Relaxed structures from a DFT study of these cases:
- (cyclopentadienyl)tris(dimethylamido)hafnium adsorbed on a full inhibitor layer of 3-hexyne (bound by hexyne + H* → C6H11*; 2.5 per nm²) on amorphous HfO2 with 6.7 OH per nm²
- the reaction O-H* + HfCp(NMe2)3 → O-Hf(C5H5)(NMe2)2* + HNMe2 (HfCp(NMe2)3 = (cyclopentadienyl)tris(dimethylamido)hafnium) at a full inhibitor layer of 3-hexyne (bound by hexyne + H* → C6H11*; 2.5 per nm²) on amorphous HfO2 with 6.7 OH per nm²
- the reaction O-[C6H11]* + HfCp(NMe2)3 → O-Hf(C5H5)(NMe2)2* + [C6H11]NMe2 (HfCp(NMe2)3 = (cyclopentadienyl)tris(dimethylamido)hafnium) at a full inhibitor layer of 3-hexyne (bound by hexyne + H* → C6H11*; 2.5 per nm²) on amorphous HfO2 with 6.7 OH per nm²
- (cyclopentadienyl)tris(dimethylamido)hafnium adsorbed on a full inhibitor layer of 3-hexyne (bound by hexyne + H* → C6H11*; 2.5 per nm²), less one molecule per cell, on amorphous HfO2 with 6.7 OH per nm²
- the reaction O-H* + HfCp(NMe2)3 → O-Hf(C5H5)(NMe2)2* + HNMe2 (HfCp(NMe2)3 = (cyclopentadienyl)tris(dimethylamido)hafnium) at a full inhibitor layer of 3-hexyne (bound by hexyne + H* → C6H11*; 2.5 per nm²), less one molecule per cell, on amorphous HfO2 with 6.7 OH per nm²
- the reaction O-[C6H11]* + HfCp(NMe2)3 → O-Hf(C5H5)(NMe2)2* + [C6H11]NMe2 (HfCp(NMe2)3 = (cyclopentadienyl)tris(dimethylamido)hafnium) at a full inhibitor layer of 3-hexyne (bound by hexyne + H* → C6H11*; 2.5 per nm²), less one molecule per cell, on amorphous HfO2 with 6.7 OH per nm²

They can include metastable forms and reference structures, such as a clean host or a free molecule. Learned potentials proposed many of the starting structures, and made any amorphous part.

A slab (C12H34Hf28O63), relaxed in r2SCAN+rVV10 with the first 49 atoms held:
137
Lattice="11.0452 0 0 -0.3012 10.8186 0 0 0 30" pbc="T T F"
H 3.936 6.808 6
O 4.147 7.473 6.655
H 0.503 1.544 7.021
H 2.618 3.776 7.005
O 1.034 0.885 7.479
O 1.971 3.436 7.627
H 6.892 8.544 7.691
O 1.544 9.102 7.87
O 9.528 8.735 8.066
Hf 3.057 7.979 8.209
H 4.377 10.627 8.22
O 2.018 6.307 8.3
O 4.565 9.685 8.312
O 6.901 8.257 8.61
Hf -0.088 9.996 8.559
O 10.165 4.413 8.75
Hf 2.333 1.742 8.914
O 4.261 1.958 8.916
Hf 1.026 4.792 8.981
H 6.879 6.044 8.958
O 9.872 0.572 9.287
O 6.962 5.309 9.578
O 7.571 2.533 9.751
Hf 8.725 8.243 9.782
O 1.72 0.124 9.932
Hf 5.617 9.168 10.042
O 1.548 3.061 10.13
Hf 8.717 4.309 10.109
O 3.958 7.954 10.117
Hf 5.618 2.347 10.356
O 9.403 6.454 10.389
O 10.53 9.066 10.431
O 5.564 0.263 10.567
Hf 8.797 1.012 10.78
O 7.66 9.826 10.836
O 0.983 5.385 10.872
O 5.046 4.194 10.951
O 6.887 7.56 10.973
O 9.74 2.813 11.216
Hf 6.206 5.764 11.69
O 1.466 8.172 11.661
Hf 0.733 10.249 11.7
Hf -0.152 6.857 11.828
Hf 0.517 3.438 11.92
O 7.726 4.499 11.956
O 4.279 2.079 12.061
O 6.846 1.814 12.203
Hf 3.387 7.977 12.179
O 5.192 9.052 12.168
O 9.949 0.167 12.27
O 0.977 1.477 12.339
O 4.173 6.116 12.329
Hf 5.165 0.303 12.639
O 10.293 5.039 12.594
O 2.79 10.178 12.55
Hf 4.023 4 12.77
O 9.413 8.094 12.799
Hf 7.387 8.694 12.75
O 2.082 3.879 13.15
O 6.759 6.88 13.469
O 6.697 10.457 13.494
Hf 7.476 3.133 13.599
O 5.781 4.275 13.585
O 0.447 9.904 13.73
O 0.41 6.862 13.919
Hf 10.785 1.064 13.991
O -0.076 3.156 14.221
O 8.858 1.739 14.282
O 3.016 8.106 14.251
O 4.444 0.104 14.531
Hf 10.234 5.152 14.58
O 8.278 4.714 14.821
H 5.739 4.966 14.848
Hf 10.161 8.602 14.754
O 7.934 8.759 14.85
Hf 2.25 10.077 14.757
O 6.524 1.878 15.015
O 3.18 5.206 15
Hf 7.911 0.147 15.148
O 1.567 1.227 15.068
Hf 1.851 3.325 15.147
O 3.895 2.876 15.222
Hf 7.449 6.674 15.388
Hf 1.934 6.795 15.391
O 9.623 10.523 15.394
O 9.488 6.833 15.606
O 0.742 5.044 15.834
O 5.82 5.396 15.777
O 0.992 8.621 15.867
Hf 4.917 1.347 16.055
O 3.105 10.704 16.703
O 6.595 0.069 16.762
Hf 4.197 4.639 16.77
H 9.12 3.254 17.013
O 6.961 7.493 17.12
O 2.36 3.56 17.225
O 3.001 6.421 17.196
H 7.129 4.396 17.449
H 6.182 10.117 17.363
H 2.486 10.804 17.432
O 5.035 2.793 17.55
H 1.689 4.13 17.619
H 9.468 8.144 17.739
H 4.775 8.585 17.773
H 3.242 6.91 17.987
H 8.528 2.003 18.102
C 9.143 2.908 18.052
H 5.751 2.974 18.189
H 10.171 2.634 18.303
C 6.721 8.068 18.291
H 8.939 9.729 18.328
C 7.232 4.429 18.532
O 5.059 5.303 18.49
C 5.525 8.642 18.561
C 9.137 8.694 18.621
C 8.595 3.99 18.987
H 9.293 4.842 18.966
H 4.723 0.366 19.101
C 6.156 4.95 19.177
C 7.895 8.039 19.229
H 9.962 8.7 19.335
H 8.115 6.988 19.447
H 6.391 0.37 19.673
C 5.101 9.259 19.862
C 5.09 10.792 19.871
H 8.599 3.62 20.012
H 4.091 8.905 20.103
H 7.64 8.524 20.172
C 5.973 5.246 20.643
H 5.774 6.324 20.695
H 5.737 8.906 20.678
H 5.052 0.363 20.833
H 5.029 4.775 20.939
H 8.019 5.347 21.384
C 7.068 4.873 21.629
H 7.226 3.795 21.669
H 6.785 5.201 22.631

A slab (C23H57Hf29N3O63), relaxed in r2SCAN+rVV10 with the first 49 atoms held:
175
Lattice="11.0452 0 0 -0.3012 10.8186 0 0 0 32.5" pbc="T T F"
H 3.936 6.808 6
O 4.147 7.473 6.655
H 0.503 1.544 7.021
H 2.618 3.776 7.005
O 1.034 0.885 7.479
O 1.971 3.436 7.627
H 6.892 8.544 7.691
O 1.544 9.102 7.869
O 9.528 8.735 8.066
Hf 3.057 7.979 8.209
H 4.377 10.627 8.22
O 2.018 6.307 8.3
O 4.565 9.685 8.312
O 6.901 8.257 8.61
Hf -0.088 9.996 8.559
O 10.165 4.413 8.75
Hf 2.333 1.742 8.914
O 4.261 1.958 8.916
Hf 1.026 4.792 8.981
H 6.879 6.044 8.958
O 9.872 0.572 9.287
O 6.962 5.309 9.578
O 7.571 2.533 9.751
Hf 8.725 8.243 9.782
O 1.72 0.124 9.932
Hf 5.617 9.168 10.042
O 1.548 3.061 10.13
Hf 8.717 4.309 10.109
O 3.958 7.954 10.117
Hf 5.618 2.347 10.356
O 9.403 6.454 10.389
O 10.53 9.066 10.431
O 5.564 0.263 10.567
Hf 8.797 1.012 10.78
O 7.66 9.826 10.836
O 0.983 5.385 10.872
O 5.046 4.194 10.951
O 6.887 7.56 10.973
O 9.74 2.813 11.216
Hf 6.206 5.764 11.69
O 1.466 8.172 11.661
Hf 0.733 10.249 11.7
Hf -0.152 6.857 11.828
Hf 0.517 3.438 11.92
O 7.726 4.499 11.956
O 4.279 2.079 12.061
O 6.846 1.814 12.203
Hf 3.387 7.977 12.179
O 5.192 9.052 12.168
O 9.966 0.169 12.257
O 0.98 1.484 12.346
O 4.163 6.112 12.339
O 2.794 10.181 12.547
Hf 5.157 0.307 12.631
O 10.295 5.029 12.596
Hf 4.011 3.994 12.796
O 9.4 8.094 12.791
Hf 7.371 8.685 12.755
O 2.068 3.858 13.191
O 6.752 6.866 13.475
O 6.686 10.454 13.49
Hf 7.472 3.14 13.595
O 5.775 4.269 13.605
O 0.457 9.904 13.725
O 0.403 6.87 13.895
Hf 10.799 1.072 13.987
O 8.863 1.736 14.247
O 3.039 8.127 14.238
O -0.073 3.156 14.293
O 4.423 0.183 14.517
Hf 10.238 5.144 14.579
Hf 10.157 8.586 14.728
O 8.284 4.71 14.831
Hf 2.257 10.105 14.75
H 5.736 4.938 14.938
O 7.905 8.741 14.861
O 6.547 1.883 15.026
O 3.171 5.181 15.027
Hf 7.908 0.152 15.129
O 1.588 1.208 15.083
O 3.906 2.874 15.241
Hf 1.855 3.33 15.247
Hf 1.951 6.821 15.34
O 9.607 10.503 15.332
Hf 7.444 6.657 15.398
O 9.488 6.834 15.599
O 0.74 5.103 15.847
O 5.825 5.382 15.85
O 0.982 8.618 15.858
Hf 4.948 1.367 16.065
O 3.218 10.607 16.69
O 6.614 0.06 16.75
Hf 4.142 4.653 16.829
H 9.128 2.047 16.944
O 3.016 6.55 17.116
O 7.035 7.4 17.196
H 10.418 10.798 17.164
O 2.372 3.6 17.294
H 6.17 10.085 17.316
H 4.776 8.573 17.501
H 2.847 10.365 17.543
O 5.117 2.844 17.552
H 1.291 0.367 17.681
H 9.81 4.872 17.849
H 1.013 5.457 17.757
H 3.352 7.056 17.862
C 0.243 0.462 17.955
C 9.479 2.059 17.99
N 10.913 1.868 18.083
H 9.244 8.632 18.092
H 10.005 6.585 18.199
C 6.616 8.005 18.298
H 5.58 2.926 18.397
H 9.174 3.017 18.415
C 5.412 8.618 18.384
H 3.073 1.31 18.516
H 8.926 1.283 18.538
O 4.742 5.371 18.622
C 10.22 5.58 18.57
H 7.043 4.319 18.687
N 0.628 5.372 18.703
H -0.23 10.738 18.893
Hf 1.167 3.121 18.984
H 1.124 7.41 19.002
H 8.503 9.946 19
H 5.545 0.559 19.109
C 8.814 8.902 19.06
C 7.629 8.005 19.406
H 9.744 5.423 19.537
C 1.21 6.449 19.524
H 3.778 9.368 19.534
C 2.854 1.536 19.551
H 7.958 6.973 19.551
C 4.868 9.29 19.621
C 6.688 4.595 19.679
C 5.491 5.22 19.721
H 2.26 6.24 19.726
H 3.967 3.458 19.794
H 9.604 8.83 19.813
C 5.424 10.682 19.93
H 6.504 10.638 20.093
C 3.374 2.678 20.243
H 7.173 8.338 20.339
H 1.546 10.523 20.332
C 2.339 0.647 20.529
H 10.169 1.409 20.486
H 8.533 3.919 20.488
H 0.669 6.516 20.466
H 4.289 6.702 20.528
H 5.041 8.66 20.501
H 5.251 0.283 20.819
N 0.172 3.218 20.788
C 7.546 4.215 20.853
C 4.784 5.81 20.922
H 6.951 2.138 21.069
H 3.966 5.13 21.195
C 10.417 2.111 21.284
H 7.724 5.068 21.513
C 3.182 2.456 21.618
H 1.189 4.865 21.625
H 9.483 2.459 21.739
C 6.955 3.056 21.661
C 2.563 1.209 21.79
H 5.918 3.256 21.934
C 0.415 4.139 21.877
H 6.404 6.849 21.934
H 10.968 1.553 22.056
H 10.548 4.686 22.169
C 5.555 6.209 22.174
H 3.438 3.145 22.411
H 7.521 2.867 22.576
H 2.25 0.784 22.734
H 5.922 5.354 22.739
H 0.77 3.601 22.768
H 4.893 6.775 22.834

A slab (C21H50Hf29N2O63), relaxed in r2SCAN+rVV10 with the first 49 atoms held:
165
Lattice="11.0452 0 0 -0.3012 10.8186 0 0 0 32.5" pbc="T T F"
H 3.936 6.808 6
O 4.147 7.473 6.655
H 0.503 1.544 7.021
H 2.618 3.776 7.005
O 1.034 0.885 7.479
O 1.971 3.436 7.627
H 6.892 8.544 7.691
O 1.544 9.102 7.869
O 9.528 8.735 8.066
Hf 3.057 7.979 8.209
H 4.377 10.627 8.22
O 2.018 6.307 8.3
O 4.565 9.685 8.312
O 6.901 8.257 8.61
Hf -0.088 9.996 8.559
O 10.165 4.413 8.75
Hf 2.333 1.742 8.914
O 4.261 1.958 8.916
Hf 1.026 4.792 8.981
H 6.879 6.044 8.958
O 9.872 0.572 9.287
O 6.962 5.309 9.578
O 7.571 2.533 9.751
Hf 8.725 8.243 9.782
O 1.72 0.124 9.932
Hf 5.617 9.168 10.042
O 1.548 3.061 10.13
Hf 8.717 4.309 10.109
O 3.958 7.954 10.117
Hf 5.618 2.347 10.356
O 9.403 6.454 10.389
O 10.53 9.066 10.431
O 5.564 0.263 10.567
Hf 8.797 1.012 10.78
O 7.66 9.826 10.836
O 0.983 5.385 10.872
O 5.046 4.194 10.951
O 6.887 7.56 10.973
O 9.74 2.813 11.216
Hf 6.206 5.764 11.69
O 1.466 8.172 11.661
Hf 0.733 10.249 11.7
Hf -0.152 6.857 11.828
Hf 0.517 3.438 11.92
O 7.726 4.499 11.956
O 4.279 2.079 12.061
O 6.846 1.814 12.203
Hf 3.387 7.977 12.179
O 5.192 9.052 12.168
O 9.973 0.163 12.253
O 0.988 1.48 12.35
O 4.168 6.111 12.335
O 2.799 10.178 12.55
Hf 5.159 0.304 12.633
O 10.297 5.034 12.591
Hf 4.02 4.002 12.779
O 9.398 8.095 12.795
Hf 7.372 8.687 12.761
O 2.081 3.857 13.175
O 6.737 6.869 13.476
O 6.686 10.452 13.505
Hf 7.474 3.129 13.595
O 5.768 4.248 13.62
O 0.458 9.904 13.73
O 0.4 6.879 13.899
Hf 10.799 1.064 13.99
O 8.861 1.717 14.224
O -0.075 3.156 14.248
O 3.034 8.12 14.235
O 4.421 0.196 14.518
Hf 10.242 5.151 14.572
Hf 10.16 8.587 14.741
O 8.278 4.711 14.793
Hf 2.262 10.091 14.751
O 7.916 8.741 14.865
H 5.746 4.871 14.985
O 3.184 5.168 15.029
Hf 7.924 0.141 15.147
O 1.569 1.215 15.107
O 6.561 1.882 15.061
Hf 1.842 3.34 15.204
O 3.896 2.867 15.315
Hf 7.443 6.63 15.387
Hf 1.953 6.809 15.365
O 9.63 10.506 15.376
O 9.48 6.826 15.594
O 0.76 5.101 15.805
O 5.844 5.31 15.899
O 0.994 8.616 15.865
Hf 4.952 1.347 16.084
H 8.731 2.183 16.704
O 3.213 10.593 16.69
O 6.611 0.023 16.762
Hf 4.131 4.616 16.84
O 3.097 6.549 17.089
H 8.663 4.302 17.181
O 7.034 7.359 17.179
O 2.296 3.579 17.286
H 6.183 10.044 17.322
H 9.848 1.03 17.471
H 2.77 10.402 17.521
C 9.31 1.967 17.617
O 5.061 2.783 17.629
H 10.119 5.174 17.645
H 4.818 8.486 17.697
H 1.097 0.159 17.921
N 10.222 3.062 17.876
C 9.485 4.327 17.907
H 9.463 8.24 17.883
H 3.228 6.929 17.962
H 0.994 5.846 18.247
C 6.729 7.958 18.32
H 8.568 1.824 18.419
H 5.565 2.925 18.446
C 5.531 8.556 18.515
H 8.78 9.748 18.506
O 4.578 5.235 18.715
Hf 1.033 3.115 18.765
C 9.064 8.726 18.775
C 1.249 0.661 18.87
H 3.423 1.222 18.868
H 9.051 4.53 18.893
H 6.959 4.555 18.894
H 5.625 0.478 19.225
C 0.864 5.981 19.325
C 7.856 7.954 19.312
C 2.465 1.21 19.364
H -0.089 6.506 19.483
H 8.141 6.91 19.49
H 9.865 8.781 19.515
H 10.245 0.662 19.745
H 1.673 6.645 19.671
C 0.239 0.937 19.824
H 3.982 9.24 19.802
C 5.077 9.204 19.797
C 6.49 4.571 19.876
C 5.187 4.929 19.865
N 0.9 4.71 20.03
C 5.609 10.622 20.036
H 6.701 10.627 20.081
H 8.589 2.717 20.327
H 7.527 8.369 20.266
C 2.192 1.835 20.602
H 3.27 4.73 20.628
H 5.354 8.58 20.655
C 0.815 1.662 20.882
H 8.248 5.101 20.934
H 5.527 0.219 20.971
C 7.409 4.399 21.047
C 4.23 5.077 21.024
H 2.909 2.365 21.212
C 7.994 2.993 21.201
H 4.086 6.152 21.193
H 7.202 2.249 21.313
C 0.749 4.939 21.448
H 0.285 2.024 21.748
H 10.784 5.3 21.692
H 1.455 5.706 21.8
H 0.932 4.032 22.021
H 6.919 4.689 21.973
H 8.647 2.934 22.077
H 4.899 3.361 22.187
C 4.507 4.369 22.346
H 3.579 4.282 22.916
H 5.217 4.904 22.977

A slab (C12H34Hf28O63), relaxed in r2SCAN+rVV10 with the first 49 atoms held:
137
Lattice="11.0452 0 0 -0.3012 10.8186 0 0 0 30" pbc="T T F"
H 3.936 6.808 6
O 4.147 7.473 6.655
H 0.503 1.544 7.021
H 2.618 3.776 7.005
O 1.034 0.885 7.479
O 1.971 3.436 7.627
H 6.892 8.544 7.691
O 1.544 9.102 7.87
O 9.528 8.735 8.066
Hf 3.057 7.979 8.209
H 4.377 10.627 8.22
O 2.018 6.307 8.3
O 4.565 9.685 8.312
O 6.901 8.257 8.61
Hf -0.088 9.996 8.559
O 10.165 4.413 8.75
Hf 2.333 1.742 8.914
O 4.261 1.958 8.916
Hf 1.026 4.792 8.981
H 6.879 6.044 8.958
O 9.872 0.572 9.287
O 6.962 5.309 9.578
O 7.571 2.533 9.751
Hf 8.725 8.243 9.782
O 1.72 0.124 9.932
Hf 5.617 9.168 10.042
O 1.548 3.061 10.13
Hf 8.717 4.309 10.109
O 3.958 7.954 10.117
Hf 5.618 2.347 10.356
O 9.403 6.454 10.389
O 10.53 9.066 10.431
O 5.564 0.263 10.567
Hf 8.797 1.012 10.78
O 7.66 9.826 10.836
O 0.983 5.385 10.872
O 5.046 4.194 10.951
O 6.887 7.56 10.973
O 9.74 2.813 11.216
Hf 6.206 5.764 11.69
O 1.466 8.172 11.661
Hf 0.733 10.249 11.7
Hf -0.152 6.857 11.828
Hf 0.517 3.438 11.92
O 7.726 4.499 11.956
O 4.279 2.079 12.061
O 6.846 1.814 12.203
Hf 3.387 7.977 12.179
O 5.192 9.052 12.168
O 9.949 0.167 12.269
O 0.978 1.476 12.338
O 4.174 6.117 12.329
Hf 5.165 0.303 12.64
O 10.291 5.038 12.591
O 2.79 10.18 12.554
Hf 4.028 4 12.776
O 9.409 8.096 12.802
Hf 7.384 8.69 12.752
O 2.084 3.88 13.148
O 6.759 6.875 13.469
O 6.699 10.457 13.491
Hf 7.478 3.133 13.597
O 5.785 4.278 13.591
O 0.447 9.904 13.729
O 0.408 6.862 13.912
Hf 10.782 1.06 13.987
O -0.076 3.152 14.212
O 8.858 1.737 14.287
O 3.02 8.109 14.25
O 4.451 0.099 14.538
Hf 10.237 5.15 14.575
O 8.284 4.706 14.823
Hf 10.159 8.601 14.754
Hf 2.25 10.079 14.758
H 5.748 4.948 14.873
O 7.921 8.753 14.859
O 6.522 1.881 15.007
O 3.189 5.21 14.993
Hf 7.905 0.147 15.147
O 1.564 1.224 15.066
Hf 1.85 3.319 15.138
O 3.895 2.877 15.214
Hf 7.459 6.658 15.384
Hf 1.929 6.796 15.379
O 9.618 10.519 15.391
O 9.497 6.832 15.601
O 0.748 5.037 15.818
O 5.832 5.378 15.803
O 0.993 8.621 15.864
Hf 4.918 1.355 16.055
O 3.101 10.723 16.707
O 6.597 0.089 16.77
Hf 4.181 4.647 16.77
O 2.353 3.55 17.215
O 2.964 6.416 17.186
O 7.031 7.419 17.151
H 6.154 10.097 17.319
H 2.78 0.036 17.428
H 4.761 8.447 17.431
O 5.032 2.804 17.555
H 1.677 4.113 17.609
H 9.514 3.639 17.657
H 7.17 4.348 17.673
H 9.377 8.281 17.91
H 3.164 6.89 17.999
H 9.683 5.339 18.1
H 5.694 2.98 18.247
C 6.637 8.076 18.232
C 5.399 8.62 18.298
H 8.765 9.863 18.415
C 9.621 4.325 18.505
O 4.951 5.326 18.522
C 7.145 4.491 18.753
C 8.97 8.844 18.752
H 2.719 8.776 18.938
H 10.567 4.096 19.002
H 4.599 10.387 19.218
C 6.018 5.031 19.272
C 7.704 8.171 19.286
C 8.435 4.182 19.459
H 9.739 8.894 19.524
C 4.756 9.324 19.452
H 7.944 7.148 19.596
C 3.397 8.709 19.794
H 8.436 3.161 19.864
H 3.508 7.654 20.064
H 7.332 8.702 20.163
H 8.581 4.842 20.319
H 5.401 9.302 20.333
H 2.92 9.222 20.631
C 5.818 5.359 20.723
H 3.746 4.731 20.767
H 5.595 6.431 20.788
H 4.879 3.494 21.315
C 4.664 4.565 21.333
H 6.736 5.182 21.286
H 4.487 4.858 22.369

A slab (C23H57Hf29N3O63), relaxed in r2SCAN+rVV10 with the first 49 atoms held:
175
Lattice="11.0452 0 0 -0.3012 10.8186 0 0 0 32.5" pbc="T T F"
H 3.936 6.808 6
O 4.147 7.473 6.655
H 0.503 1.544 7.021
H 2.618 3.776 7.005
O 1.034 0.885 7.479
O 1.971 3.436 7.627
H 6.892 8.544 7.691
O 1.544 9.102 7.869
O 9.528 8.735 8.066
Hf 3.057 7.979 8.209
H 4.377 10.627 8.22
O 2.018 6.307 8.3
O 4.565 9.685 8.312
O 6.901 8.257 8.61
Hf -0.088 9.996 8.559
O 10.165 4.413 8.75
Hf 2.333 1.742 8.914
O 4.261 1.958 8.916
Hf 1.026 4.792 8.981
H 6.879 6.044 8.958
O 9.872 0.572 9.287
O 6.962 5.309 9.578
O 7.571 2.533 9.751
Hf 8.725 8.243 9.782
O 1.72 0.124 9.932
Hf 5.617 9.168 10.042
O 1.548 3.061 10.13
Hf 8.717 4.309 10.109
O 3.958 7.954 10.117
Hf 5.618 2.347 10.356
O 9.403 6.454 10.389
O 10.53 9.066 10.431
O 5.564 0.263 10.567
Hf 8.797 1.012 10.78
O 7.66 9.826 10.836
O 0.983 5.385 10.872
O 5.046 4.194 10.951
O 6.887 7.56 10.973
O 9.74 2.813 11.216
Hf 6.206 5.764 11.69
O 1.466 8.172 11.661
Hf 0.733 10.249 11.7
Hf -0.152 6.857 11.828
Hf 0.517 3.438 11.92
O 7.726 4.499 11.956
O 4.279 2.079 12.061
O 6.846 1.814 12.203
Hf 3.387 7.977 12.179
O 5.192 9.052 12.168
O 9.966 0.184 12.263
O 1.004 1.492 12.361
O 4.184 6.141 12.356
Hf 5.173 0.317 12.649
O 10.279 5.044 12.604
O 2.776 10.187 12.577
Hf 4.039 3.947 12.811
O 9.411 8.114 12.823
Hf 7.38 8.681 12.76
O 2.059 4.066 13.131
O 6.796 6.874 13.486
O 6.716 10.462 13.478
Hf 7.44 3.176 13.595
O 5.792 4.377 13.63
O 0.434 9.901 13.735
O 0.421 6.845 13.915
Hf 10.758 1.064 13.99
O -0.051 3.147 14.189
O 8.836 1.784 14.317
O 3.007 8.09 14.25
O 4.479 0.042 14.55
O 3.837 2.732 14.597
Hf 10.26 5.136 14.592
Hf 2.257 10.078 14.746
Hf 10.144 8.625 14.763
O 6.448 1.908 14.934
O 8.294 4.721 14.87
O 7.889 8.746 14.908
H 5.671 5.101 15.043
Hf 7.834 0.209 15.146
O 1.529 1.198 15.089
Hf 1.888 3.3 15.054
O 3.199 5.149 15.216
Hf 7.504 6.691 15.415
Hf 1.914 6.816 15.369
O 9.568 10.539 15.375
O 9.541 6.835 15.596
Hf 4.724 1.53 15.926
O 0.784 4.982 15.855
O 5.79 5.561 15.944
O 0.98 8.613 15.874
O 6.476 0.219 16.724
O 3.087 10.788 16.695
O 2.911 3.046 16.934
Hf 4.129 4.834 16.973
H 6.364 3.281 17.078
O 5.421 3.123 17.196
O 3.065 6.732 17.151
H 6.036 10.203 17.22
H 2.701 0.169 17.338
O 7.313 7.355 17.313
H 4.952 8.212 17.646
H 9.373 9.677 17.632
H 0.049 2.685 17.651
H 2.424 2.865 17.83
H 8.756 3.933 17.832
H 9.712 7.969 17.926
H 2.971 7.164 18.003
H 7.23 4.773 18.119
H 1.124 0.773 18.24
C 6.951 8.242 18.231
C 5.66 8.635 18.357
C 9.409 8.902 18.402
H 0.245 4.194 18.542
C 0.262 3.109 18.647
C 8.046 4.236 18.608
O 3.736 4.848 18.941
H 1.276 6.04 18.973
H 3 9.094 19.031
H 4.969 10.566 19.034
N 1.547 2.628 19.15
H 7.631 3.339 19.078
H 9.119 6.006 19.081
C 8.069 8.75 19.116
H 10.19 9.187 19.112
C 1.494 1.173 19.199
H 10.481 2.809 19.305
H 2.477 0.746 19.404
C 5.083 9.538 19.411
C 8.687 5.165 19.637
H 7.772 9.704 19.557
C 3.71 9.048 19.864
H 0.797 0.807 19.967
C 1.048 6.395 19.982
H -0.038 6.53 20.044
H 8.19 8.049 19.951
H 9.517 4.664 20.136
H 6.905 6.286 20.143
H 1.508 7.388 20.097
H 3.761 8.013 20.213
Hf 2.727 3.97 20.319
H 5.749 9.606 20.275
H 4.714 1.562 20.35
C 7.687 5.696 20.611
H 3.306 9.659 20.677
N 1.52 5.469 21.007
C 4.269 2.186 21.113
H 5.671 3.92 21.201
H 5.167 6.342 21.201
C 4.778 3.429 21.562
H 2.442 1.053 21.716
H 6.095 7.77 21.686
C 3.073 1.92 21.828
C 7.633 5.489 21.944
H 9.477 4.433 22.021
C 5.623 6.846 22.056
H 7.716 2.705 22.282
C 1.166 5.991 22.309
H 0.082 6.149 22.39
C 3.886 3.936 22.537
H 1.641 6.969 22.486
C 2.836 2.999 22.701
C 8.631 4.631 22.678
N 6.564 5.97 22.722
H 4.832 7.118 22.755
C 8.033 3.3 23.141
H 3.996 4.872 23.062
H 1.471 5.316 23.108
H 1.99 3.095 23.365
H 9.044 5.171 23.535
H 8.765 2.72 23.707
H 7.152 3.451 23.768
C 6.845 6.376 24.087
H 7.474 7.279 24.144
H 7.334 5.579 24.641
H 5.901 6.592 24.589
